Relaxed structures from a DFT study of the recoil ejection of F from the surface of Si(100)-(2×1), with one OH and one H on each dimer, and every OH on the same side of the row, then modified (OH replaced by F: 2.5 per nm²)

They can include metastable forms, forms that only their symmetry keeps from distorting, and reference structures, such as a clean host or a free molecule. Many lattices were held, and may come from another functional. Learned potentials proposed many of the starting structures, and made any amorphous part.

A slab (3 F, 21 H, 1 O and 56 Si atoms), relaxed in r2SCAN with the first 32 atoms held:
81
Lattice="10.8715 0 0 0 10.8715 0 0 0 25" pbc="T T F"
H 0.806 0.806 2.006
H 6.239 0.804 2
H 1.912 1.912 2.006
H 7.35 1.914 2
H 3.524 3.524 2.006
H 8.957 3.522 2
H 4.63 4.63 2.006
H 10.068 4.632 2
H 0.804 6.239 2
H 6.242 6.242 2.006
H 7.348 7.348 2.006
H 1.914 7.35 2
H 3.522 8.957 2
H 8.959 8.959 2.006
H 4.632 10.068 2
H 10.066 10.066 2.006
Si 0 0 2.928
Si 5.436 0 2.928
Si 2.718 2.718 2.928
Si 8.154 2.718 2.928
Si 0 5.436 2.928
Si 5.436 5.436 2.928
Si 2.718 8.154 2.928
Si 8.154 8.154 2.928
Si 4.077 1.359 4.287
Si 9.513 1.359 4.287
Si 1.359 4.077 4.287
Si 6.795 4.077 4.287
Si 4.077 6.795 4.287
Si 9.513 6.795 4.287
Si 1.359 9.513 4.287
Si 6.795 9.513 4.287
Si 8.136 0.021 5.643
Si 5.46 2.692 5.642
Si 10.85 2.742 5.643
Si 8.172 5.417 5.644
Si 2.695 5.458 5.642
Si 0.025 8.13 5.643
Si 5.414 8.173 5.642
Si 2.738 10.852 5.643
Si 1.359 1.364 6.925
Si 4.079 4.076 6.915
Si 6.792 6.795 6.929
Si 9.52 9.513 6.922
Si 6.799 1.356 7.08
Si 9.511 4.08 7.077
Si 1.359 6.794 7.083
Si 4.076 9.511 7.074
Si 0.005 0.001 8.248
Si 2.718 2.73 8.24
Si 5.428 5.427 8.247
Si 8.161 8.156 8.24
Si 8.155 2.722 8.476
Si 10.862 5.442 8.48
Si 2.721 8.155 8.479
Si 5.44 10.86 8.47
Si 9.584 1.295 9.729
Si 4.021 1.43 9.708
Si 1.418 4.015 9.723
Si 6.726 4.147 9.732
Si 4.148 6.727 9.734
Si 9.435 6.87 9.733
Si 6.863 9.433 9.728
Si 1.29 9.576 9.739
Si 2.209 0.531 10.91
Si 0.499 2.226 10.943
Si 3.231 4.912 10.921
Si 8.666 10.359 10.928
Si 4.953 3.203 10.955
Si 7.648 5.939 10.955
Si 5.945 7.641 10.954
Si 10.37 8.652 10.953
H 0.152 2.577 12.348
H 8.03 5.565 12.344
H 5.566 8.027 12.341
F 2.638 0.186 12.44
F 2.82 5.276 12.447
H 10.728 8.291 12.353
F 8.257 10.756 12.444
O 5.454 2.818 12.482
H 4.887 2.276 13.042
